Relaxed surfaces of LaGeLi (P63mc)

Miller indices refer to the conventional cell with roughly a = 4.5 Å, c = 7.3 Å. A slab's termination, or an adsorbate's site, needn't be the most stable one. Unless it was free, the lattice is the bulk crystal's, which may come from another functional.

A (10-12) slab (10 Ge, 10 La and 10 Li atoms), relaxed in r2SCAN with the first 8 atoms held:
30
Lattice="4.555 0 0 0 11.1521 0 0 0 27.9143" pbc="T T F"
Ge 2.278 10.673 11.73
Li 2.278 8.62 13.396
Ge 0 3.237 13.589
La 2.278 5.435 13.929
La 0 11.011 13.929
Li 2.278 2.114 14.325
Ge 0 7.883 14.518
Li 0 5.83 16.184
Li 2.278 2.969 7.785
Ge 0 8.89 8.324
La 2.278 10.863 8.324
La 0 5.543 8.604
Ge 0 2.409 8.889
Li 2.278 7.837 8.873
Li 0 0.155 10.466
Ge 2.278 5.899 10.658
La 2.278 2.586 11.114
La 0 8.253 11.255
Li 0 4.865 11.61
Ge 2.278 0.348 16.303
La 0 2.622 16.69
La 2.278 8.333 16.805
Ge 2.278 5.085 17.282
Li 0 10.72 17.428
Li 2.278 3.15 19.055
Ge 0 8.597 19.099
La 0 5.458 19.301
La 2.278 0.13 19.623
Ge 0 2.129 19.643
Li 2.278 8.048 20.196

A (20-23) slab (14 Ge, 14 La and 14 Li atoms), relaxed in r2SCAN with the first 15 atoms held:
42
Lattice="4.555 0 0 2.2775 19.7118 0 0 0 26.9444" pbc="T T F"
Ge 4.555 15.755 11.927
La 2.278 17.98 11.953
Ge 2.278 0.774 12.19
Li 2.278 10.017 12.552
La 4.555 12.46 12.741
Li 2.278 14.748 12.815
Ge 4.555 4.715 13.504
La 2.278 6.94 13.53
Ge 4.555 9.446 13.767
Li 4.555 18.689 14.129
La 4.555 1.42 14.319
Li 2.278 3.708 14.392
Ge 2.278 13.387 15.082
La 4.555 15.611 15.107
Ge 2.278 18.118 15.345
Li 2.278 4.682 8.319
La 2.278 0.859 8.721
Ge 2.278 18.412 9.017
Ge 4.555 3.176 9.195
Li 4.555 12.299 9.395
Li 4.555 17.499 9.666
La 2.278 15.083 9.816
Li 4.555 5.81 10.413
Ge 2.278 7.142 10.498
La 4.555 9.067 10.485
Ge 2.278 12.065 10.606
Li 4.555 1.187 10.896
La 2.278 3.742 11.285
Li 4.555 7.668 15.615
La 2.278 10.292 15.888
Li 4.555 12.734 16.266
Ge 2.278 2.186 16.612
La 4.555 4.602 16.583
Ge 2.278 7.031 16.987
Li 2.278 16.452 17.345
La 4.555 18.745 17.276
Li 4.555 1.628 17.728
Ge 4.555 15.544 18.1
Ge 4.555 10.882 18.191
La 2.278 13.589 18.35
La 4.555 7.971 18.713
Li 2.278 10.486 19.334

A (10-13) slab (10 Ge, 10 La and 10 Li atoms), relaxed in r2SCAN with the first 10 atoms held:
30
Lattice="4.555 0 0 2.2775 14.2188 0 0 0 26.4716" pbc="T T F"
Ge 2.278 4.363 11.327
Li 4.555 3.117 11.829
La 4.555 6.452 12.091
Li 4.555 9.679 12.193
Ge 2.278 8.736 13.149
La 2.278 11.92 13.185
Ge 4.555 1.08 13.514
Li 4.555 14.053 14.016
La 2.278 3.169 14.278
Li 2.278 6.396 14.38
Li 2.278 1.374 7.751
Ge 4.555 1.458 9.003
La 4.555 4.345 9.066
Ge 4.555 7.739 9.451
Li 2.278 6.605 9.749
Li 2.278 13.086 9.762
La 2.278 9.724 9.928
La 2.278 0.956 10.962
Ge 4.555 11.991 11.051
La 4.555 8.724 15.283
Ge 4.555 5.569 15.573
Ge 4.555 12.013 15.848
Li 2.278 10.855 16.218
La 4.555 0.119 16.524
Li 4.555 3.169 16.656
Ge 2.278 2.137 17.115
La 2.278 5.185 17.513
Ge 2.278 8.782 17.891
Li 4.555 7.498 18.145
La 4.555 10.701 18.516

A (11-24) slab (14 Ge, 14 La and 14 Li atoms), relaxed in r2SCAN with the first 18 atoms held:
42
Lattice="7.8895 0 0 0 12.0465 0 0 0 24.7872" pbc="T T F"
Li 2.63 0.24 10.8
Li 5.26 6.263 10.8
La 3.945 3.314 10.873
La 3.945 9.338 10.873
Ge 5.26 0.418 11.006
Ge 2.63 6.441 11.006
Li 1.315 4.541 12.29
Li 6.575 10.564 12.29
La 0 1.592 12.363
La 0 7.615 12.363
Ge 6.575 4.719 12.497
Ge 1.315 10.742 12.497
Li 5.26 2.818 13.781
Li 2.63 8.841 13.781
La 3.945 5.893 13.854
La 3.945 11.916 13.854
Ge 2.63 2.997 13.987
Ge 5.26 9.02 13.987
Li 2.564 3.809 7.908
Li 5.326 9.833 7.908
La 3.712 0.818 8.088
La 4.177 6.841 8.088
Ge 5.125 4.041 8.186
Ge 2.764 10.064 8.186
Li 6.602 1.964 9.144
Li 1.288 7.987 9.144
Ge 1.314 2.11 9.496
La 7.714 4.934 9.502
Ge 6.576 8.133 9.496
La 0.176 10.957 9.502
Ge 6.592 1.189 15.256
La 7.702 4.347 15.311
Ge 1.297 7.212 15.256
La 0.187 10.37 15.311
Li 1.303 1.301 15.597
Li 6.586 7.324 15.597
Ge 5.109 5.339 16.612
Ge 2.78 11.362 16.612
La 4.215 2.487 16.686
La 3.675 8.51 16.686
Li 2.569 5.485 16.771
Li 5.321 11.508 16.771
